Relaxed structures from a DFT study of Sc(Me-amd)Cp adsorbed on Al/Sc-terminated Al3Sc(111)

They can include metastable forms and reference structures, such as a clean host or a free molecule. Learned potentials proposed many of the starting structures, and made any amorphous part.

A slab (Al84C9H14N2Sc29), relaxed in rev-vdW-DF2 with the first 56 atoms held:
138
Lattice="15.3199 0 0 -7.66 13.2674 0 0 0 25" pbc="T T F"
Sc 0 0 6
Al 7.66 0 6
Al 2.736 0.948 6
Al 10.396 0.948 6
Sc 5.471 1.895 6
Al 13.131 1.895 6
Al 0.547 2.843 6
Al 8.207 2.843 6
Al 3.283 3.791 6
Sc 10.943 3.791 6
Al -1.641 4.738 6
Al 6.019 4.738 6
Sc 1.094 5.686 6
Al 8.754 5.686 6
Al -3.83 6.634 6
Al 3.83 6.634 6
Al -1.094 7.581 6
Sc 6.566 7.581 6
Al 1.641 8.529 6
Al 9.301 8.529 6
Sc -3.283 9.477 6
Al 4.377 9.477 6
Al -0.547 10.424 6
Al 7.113 10.424 6
Al -5.471 11.372 6
Sc 2.189 11.372 6
Al -2.736 12.32 6
Al 4.924 12.32 6
Al 6.019 0.316 8.364
Al 13.678 0.316 8.364
Al 1.094 1.264 8.364
Sc 8.754 1.264 8.364
Al 3.83 2.211 8.364
Al 11.49 2.211 8.364
Sc -1.094 3.159 8.364
Al 6.566 3.159 8.364
Al 1.641 4.107 8.364
Al 9.301 4.107 8.364
Sc 4.377 5.054 8.364
Al 12.037 5.054 8.364
Al -0.547 6.002 8.364
Al 7.113 6.002 8.364
Al 2.189 6.95 8.364
Sc 9.848 6.95 8.364
Al -2.736 7.897 8.364
Al 4.924 7.897 8.364
Sc 0 8.845 8.364
Al 7.66 8.845 8.364
Al -4.924 9.793 8.364
Al 2.736 9.793 8.364
Al -2.189 10.74 8.364
Sc 5.471 10.74 8.364
Al 0.547 11.688 8.364
Al 8.207 11.688 8.364
Sc -4.377 12.636 8.364
Al 3.283 12.636 8.364
Sc 12.034 0.632 10.723
Sc 2.173 2.524 10.69
Sc 7.671 4.428 10.717
Sc -2.185 6.323 10.727
Sc 3.292 8.21 10.739
Sc 8.761 10.117 10.724
Sc -1.086 11.997 10.715
Al 4.38 0.628 10.823
Al -0.567 1.605 10.773
Al 7.119 1.574 10.829
Al 9.829 2.5 10.78
Al 4.926 3.47 10.777
Al 12.62 3.471 10.779
Al -0.024 4.411 10.777
Al 2.768 5.367 10.763
Al 10.397 5.407 10.773
Al 5.449 6.295 10.771
Al 0.544 7.288 10.786
Al 8.248 7.276 10.767
Al -4.391 8.197 10.783
Al -1.601 9.154 10.781
Al 6.016 9.194 10.773
Al 1.082 10.083 10.784
Al -3.832 11.096 10.781
Al 3.864 11.05 10.784
Al 6.547 11.985 10.778
Al -5.979 12.946 10.779
Al 1.627 12.988 10.787
Sc 15.316 0 13.064
Al 3.227 3.772 13.057
Sc 10.96 3.8 13.064
Al 6.054 4.8 13.106
Sc 1.119 5.681 13.098
Sc 6.577 7.597 13.06
Sc -3.27 9.486 13.071
Sc 2.192 11.376 13.076
Al 2.703 0.922 13.19
Al 0.51 2.838 13.224
Al 8.271 2.82 13.184
Al 8.8 5.731 13.208
Al -2.747 12.327 13.223
Al 7.675 0.015 13.266
Al 10.388 0.951 13.265
Al 13.14 1.915 13.261
Al -1.624 4.726 13.272
Al 3.853 6.631 13.259
Al -3.83 6.65 13.266
Al -1.07 7.598 13.273
Al 1.629 8.535 13.26
Al 9.319 8.525 13.262
Al 4.4 9.507 13.262
Al -0.533 10.41 13.258
Al 7.102 10.435 13.26
Al -5.449 11.396 13.261
Al 4.932 12.306 13.259
Sc 5.451 1.976 13.374
Sc 4.387 4.5 15.547
N 5.364 2.418 15.674
H 3.89 0.941 15.927
H 1.281 5.373 15.891
N 6.506 4.318 16.114
H 5.531 0.34 16.227
C 6.463 3.013 16.26
H 8.563 4.832 16.261
C 4.865 1.21 16.357
H 7.413 6.173 16.405
C 2.174 5.205 16.496
H 3.122 7.231 16.581
H 7.567 1.208 16.652
C 7.578 5.12 16.671
C 3.124 6.186 16.884
H 1.997 3.034 17.002
C 7.458 2.223 17.058
H 8.44 2.711 17.056
C 2.527 3.978 17.114
H 4.722 1.383 17.438
C 4.061 5.566 17.75
H 7.622 5.041 17.771
C 3.689 4.203 17.895
H 7.125 2.137 18.107
H 4.912 6.051 18.222
H 4.205 3.462 18.503

A slab (Al84C9H14N2Sc29), relaxed in rev-vdW-DF2 with the first 56 atoms held:
138
Lattice="15.3199 0 0 -7.66 13.2674 0 0 0 25" pbc="T T F"
Sc 0 0 6
Al 7.66 0 6
Al 2.736 0.948 6
Al 10.396 0.948 6
Sc 5.471 1.895 6
Al 13.131 1.895 6
Al 0.547 2.843 6
Al 8.207 2.843 6
Al 3.283 3.791 6
Sc 10.943 3.791 6
Al -1.641 4.738 6
Al 6.019 4.738 6
Sc 1.094 5.686 6
Al 8.754 5.686 6
Al -3.83 6.634 6
Al 3.83 6.634 6
Al -1.094 7.581 6
Sc 6.566 7.581 6
Al 1.641 8.529 6
Al 9.301 8.529 6
Sc -3.283 9.477 6
Al 4.377 9.477 6
Al -0.547 10.424 6
Al 7.113 10.424 6
Al -5.471 11.372 6
Sc 2.189 11.372 6
Al -2.736 12.32 6
Al 4.924 12.32 6
Al 6.019 0.316 8.364
Al 13.678 0.316 8.364
Al 1.094 1.264 8.364
Sc 8.754 1.264 8.364
Al 3.83 2.211 8.364
Al 11.49 2.211 8.364
Sc -1.094 3.159 8.364
Al 6.566 3.159 8.364
Al 1.641 4.107 8.364
Al 9.301 4.107 8.364
Sc 4.377 5.054 8.364
Al 12.037 5.054 8.364
Al -0.547 6.002 8.364
Al 7.113 6.002 8.364
Al 2.189 6.95 8.364
Sc 9.848 6.95 8.364
Al -2.736 7.897 8.364
Al 4.924 7.897 8.364
Sc 0 8.845 8.364
Al 7.66 8.845 8.364
Al -4.924 9.793 8.364
Al 2.736 9.793 8.364
Al -2.189 10.74 8.364
Sc 5.471 10.74 8.364
Al 0.547 11.688 8.364
Al 8.207 11.688 8.364
Sc -4.377 12.636 8.364
Al 3.283 12.636 8.364
Sc 12.031 0.63 10.717
Sc 2.21 2.537 10.685
Sc 7.662 4.428 10.722
Sc -2.187 6.312 10.738
Sc 3.285 8.219 10.726
Sc 8.757 10.102 10.715
Sc -1.097 12.002 10.725
Al 4.359 0.606 10.778
Al -0.541 1.574 10.774
Al 7.147 1.575 10.779
Al 9.821 2.512 10.766
Al 4.927 3.511 10.773
Al 12.626 3.471 10.773
Al -0.014 4.409 10.758
Al 2.772 5.38 10.779
Al 10.384 5.4 10.771
Al 5.453 6.3 10.783
Al 0.542 7.288 10.788
Al 8.239 7.262 10.78
Al -4.394 8.189 10.781
Al -1.609 9.152 10.786
Al 6.011 9.201 10.787
Al 1.072 10.084 10.78
Al 3.87 11.049 10.782
Al -3.846 11.09 10.781
Al 6.571 12 10.832
Al -6.01 12.949 10.822
Al 1.624 12.978 10.773
Al 0.611 2.864 13.037
Sc 5.481 1.902 13.066
Al 13.075 1.928 13.114
Sc 10.934 3.801 13.059
Sc 1.085 5.666 13.101
Sc 6.565 7.588 13.073
Sc -3.286 9.482 13.072
Sc 2.178 11.366 13.065
Al 2.783 0.953 13.187
Al 10.346 0.955 13.212
Al 3.325 3.813 13.222
Al -5.455 11.392 13.226
Al 4.895 12.266 13.192
Al 7.665 0.016 13.266
Al 8.209 2.832 13.259
Al -1.652 4.726 13.256
Al 6.009 4.753 13.259
Al 8.762 5.71 13.26
Al 3.831 6.616 13.271
Al 11.461 6.646 13.263
Al -1.082 7.602 13.26
Al 1.622 8.523 13.273
Al 9.301 8.518 13.257
Al 4.386 9.487 13.267
Al -0.543 10.403 13.26
Al 7.101 10.431 13.265
Al -2.756 12.326 13.26
Sc -0.025 0.082 13.375
Sc -0.705 2.753 15.534
N -0.221 0.501 15.675
H 1.149 5.427 15.808
H 1.848 0.227 15.934
N 13.044 1.33 16.123
H -6.747 12.012 16.207
C 13.867 0.316 16.269
H 11.095 0.499 16.274
H 11.203 2.264 16.418
C 0.596 4.712 16.423
C -6.751 13.107 16.354
H -1.422 5.662 16.61
C 11.706 1.323 16.682
H 6.427 11.482 16.679
H 2.147 3.158 16.846
C -0.742 4.856 16.878
C 1.141 3.542 17.01
H 4.816 12.147 17.063
C 5.893 12.356 17.074
H 0.911 0.045 17.439
H 11.722 1.235 17.783
C 0.144 2.966 17.839
C -1.02 3.776 17.755
H 6.199 12.498 18.125
H -1.96 3.604 18.276
H 0.254 2.066 18.44

A slab (Al84C9H14N2Sc29), relaxed in rev-vdW-DF2 with the first 56 atoms held:
138
Lattice="15.3199 0 0 -7.66 13.2674 0 0 0 25" pbc="T T F"
Sc 0 0 6
Al 7.66 0 6
Al 2.736 0.948 6
Al 10.396 0.948 6
Sc 5.471 1.895 6
Al 13.131 1.895 6
Al 0.547 2.843 6
Al 8.207 2.843 6
Al 3.283 3.791 6
Sc 10.943 3.791 6
Al -1.641 4.738 6
Al 6.019 4.738 6
Sc 1.094 5.686 6
Al 8.754 5.686 6
Al -3.83 6.634 6
Al 3.83 6.634 6
Al -1.094 7.581 6
Sc 6.566 7.581 6
Al 1.641 8.529 6
Al 9.301 8.529 6
Sc -3.283 9.477 6
Al 4.377 9.477 6
Al -0.547 10.424 6
Al 7.113 10.424 6
Al -5.471 11.372 6
Sc 2.189 11.372 6
Al -2.736 12.32 6
Al 4.924 12.32 6
Al 6.019 0.316 8.364
Al 13.678 0.316 8.364
Al 1.094 1.264 8.364
Sc 8.754 1.264 8.364
Al 3.83 2.211 8.364
Al 11.49 2.211 8.364
Sc -1.094 3.159 8.364
Al 6.566 3.159 8.364
Al 1.641 4.107 8.364
Al 9.301 4.107 8.364
Sc 4.377 5.054 8.364
Al 12.037 5.054 8.364
Al -0.547 6.002 8.364
Al 7.113 6.002 8.364
Al 2.189 6.95 8.364
Sc 9.848 6.95 8.364
Al -2.736 7.897 8.364
Al 4.924 7.897 8.364
Sc 0 8.845 8.364
Al 7.66 8.845 8.364
Al -4.924 9.793 8.364
Al 2.736 9.793 8.364
Al -2.189 10.74 8.364
Sc 5.471 10.74 8.364
Al 0.547 11.688 8.364
Al 8.207 11.688 8.364
Sc -4.377 12.636 8.364
Al 3.283 12.636 8.364
Sc 12.02 0.627 10.686
Sc 2.199 2.533 10.718
Sc 7.664 4.427 10.727
Sc -2.18 6.314 10.738
Sc 3.289 8.221 10.724
Sc 8.762 10.102 10.715
Sc -1.098 12.004 10.723
Al 4.356 0.605 10.781
Al -0.544 1.573 10.775
Al 7.148 1.575 10.78
Al 9.824 2.516 10.777
Al 4.924 3.511 10.774
Al 12.614 3.472 10.76
Al -0.023 4.398 10.773
Al 2.776 5.38 10.768
Al 10.392 5.392 10.788
Al 5.457 6.301 10.783
Al 0.545 7.299 10.773
Al 8.248 7.258 10.781
Al -4.39 8.187 10.785
Al -1.608 9.155 10.784
Al 6.016 9.199 10.781
Al 1.075 10.089 10.778
Al 3.869 11.05 10.779
Al -3.845 11.092 10.787
Al 6.568 11.999 10.822
Al -6.013 12.946 10.831
Al 1.621 12.976 10.773
Al 13.075 1.873 13.042
Sc 5.488 1.904 13.065
Al 0.579 2.903 13.115
Sc 10.971 3.784 13.102
Sc 1.105 5.702 13.06
Sc 6.578 7.59 13.071
Sc -3.279 9.48 13.076
Sc 2.184 11.372 13.064
Al 2.796 0.925 13.189
Al 10.358 0.941 13.22
Al 3.327 3.835 13.212
Al 7.099 10.43 13.219
Al 4.89 12.294 13.191
Al 7.668 0.02 13.261
Al 8.225 2.831 13.273
Al -1.618 4.736 13.259
Al 6.019 4.754 13.266
Al 8.78 5.701 13.275
Al 3.848 6.629 13.262
Al 11.478 6.64 13.26
Al -1.071 7.611 13.262
Al 1.631 8.539 13.26
Al 9.315 8.515 13.258
Al 4.398 9.499 13.261
Al -0.54 10.41 13.259
Al -5.457 11.387 13.266
Al -2.744 12.323 13.264
Sc -0.023 0.079 13.374
Sc -1.136 2.585 15.541
N -0.126 0.516 15.677
H 11.123 3.689 15.816
H 6.075 12.293 15.942
N 0.979 2.436 16.129
H 7.728 11.694 16.178
C 0.959 1.129 16.27
H 3.025 2.991 16.267
C 7.062 12.558 16.348
C 11.976 3.394 16.433
H 1.848 4.307 16.435
C 2.037 3.254 16.687
H -2.245 5.324 16.707
H -5.579 12.605 16.676
H 11.6 1.215 16.766
C -2.34 4.264 16.935
C 12.198 2.102 16.973
C 1.967 0.356 17.07
H 2.945 0.853 17.052
H 6.953 12.703 17.437
C 13.334 2.174 17.82
H 2.091 3.164 17.786
C -1.503 3.51 17.796
H 1.645 0.282 18.123
H -0.644 3.89 18.346
H 13.753 1.353 18.397

A slab (Al84C9H14N2Sc29), relaxed in rev-vdW-DF2 with the first 56 atoms held:
138
Lattice="15.3199 0 0 -7.66 13.2674 0 0 0 25" pbc="T T F"
Sc 0 0 6
Al 7.66 0 6
Al 2.736 0.948 6
Al 10.396 0.948 6
Sc 5.471 1.895 6
Al 13.131 1.895 6
Al 0.547 2.843 6
Al 8.207 2.843 6
Al 3.283 3.791 6
Sc 10.943 3.791 6
Al -1.641 4.738 6
Al 6.019 4.738 6
Sc 1.094 5.686 6
Al 8.754 5.686 6
Al -3.83 6.634 6
Al 3.83 6.634 6
Al -1.094 7.581 6
Sc 6.566 7.581 6
Al 1.641 8.529 6
Al 9.301 8.529 6
Sc -3.283 9.477 6
Al 4.377 9.477 6
Al -0.547 10.424 6
Al 7.113 10.424 6
Al -5.471 11.372 6
Sc 2.189 11.372 6
Al -2.736 12.32 6
Al 4.924 12.32 6
Al 6.019 0.316 8.364
Al 13.678 0.316 8.364
Al 1.094 1.264 8.364
Sc 8.754 1.264 8.364
Al 3.83 2.211 8.364
Al 11.49 2.211 8.364
Sc -1.094 3.159 8.364
Al 6.566 3.159 8.364
Al 1.641 4.107 8.364
Al 9.301 4.107 8.364
Sc 4.377 5.054 8.364
Al 12.037 5.054 8.364
Al -0.547 6.002 8.364
Al 7.113 6.002 8.364
Al 2.189 6.95 8.364
Sc 9.848 6.95 8.364
Al -2.736 7.897 8.364
Al 4.924 7.897 8.364
Sc 0 8.845 8.364
Al 7.66 8.845 8.364
Al -4.924 9.793 8.364
Al 2.736 9.793 8.364
Al -2.189 10.74 8.364
Sc 5.471 10.74 8.364
Al 0.547 11.688 8.364
Al 8.207 11.688 8.364
Sc -4.377 12.636 8.364
Al 3.283 12.636 8.364
Sc 12.046 0.637 10.737
Sc 2.198 2.526 10.716
Sc 7.66 4.425 10.726
Sc -2.2 6.332 10.69
Sc 3.292 8.22 10.715
Sc 8.755 10.11 10.721
Sc -1.086 12.004 10.725
Al 4.366 0.604 10.776
Al -0.557 1.614 10.77
Al 7.154 1.574 10.78
Al 9.835 2.512 10.79
Al 4.92 3.509 10.777
Al 12.615 3.471 10.764
Al 0.004 4.431 10.778
Al 2.745 5.379 10.829
Al 10.378 5.394 10.775
Al 5.444 6.29 10.791
Al 0.553 7.273 10.819
Al 8.24 7.261 10.782
Al -4.406 8.198 10.777
Al -1.601 9.159 10.779
Al 6.014 9.188 10.777
Al 1.077 10.079 10.783
Al -3.836 11.084 10.775
Al 3.868 11.056 10.781
Al 6.55 11.979 10.775
Al -5.984 12.939 10.766
Al 1.64 12.98 10.781
Sc 5.49 1.892 13.065
Al 0.558 2.784 13.107
Sc 10.97 3.795 13.098
Al -1.683 4.785 13.055
Sc 6.569 7.582 13.072
Sc -3.284 9.485 13.066
Sc 2.194 11.37 13.071
Sc 7.663 13.258 13.062
Al 2.762 0.904 13.209
Al 3.356 3.8 13.185
Al 11.46 6.662 13.226
Al -1.115 7.627 13.192
Al 1.629 8.539 13.221
Al 7.683 0.021 13.262
Al 10.383 0.954 13.258
Al 13.154 1.897 13.262
Al 8.228 2.832 13.272
Al 6.019 4.746 13.265
Al 8.775 5.704 13.273
Al 3.841 6.623 13.263
Al 9.302 8.517 13.258
Al 4.395 9.489 13.26
Al -0.534 10.406 13.259
Al 7.1 10.426 13.258
Al -5.455 11.386 13.259
Al -2.741 12.323 13.265
Al 4.937 12.293 13.263
Sc 1.049 5.628 13.37
Sc -0.874 3.688 15.548
N 0.805 5.257 15.672
H 11.234 4.019 15.89
H -0.022 7.172 15.933
N 1.161 3.07 16.119
H 1.729 7.131 16.212
H 2.878 1.828 16.265
C 1.606 4.298 16.261
H 1.312 1.012 16.419
C 0.791 6.565 16.354
C 12.127 3.849 16.495
H 12.263 1.616 16.587
C 1.859 1.929 16.678
H 3.294 5.572 16.659
C 12.65 2.588 16.887
H 3.56 3.849 17.042
H -2.561 5.935 16.994
C 2.824 4.663 17.057
C -2.415 4.862 17.11
H 0.608 6.458 17.438
H 1.933 1.992 17.778
C -1.572 2.824 17.753
C -1.416 4.228 17.894
H 2.552 4.851 18.11
H -0.959 2.061 18.228
H -0.664 4.73 18.5
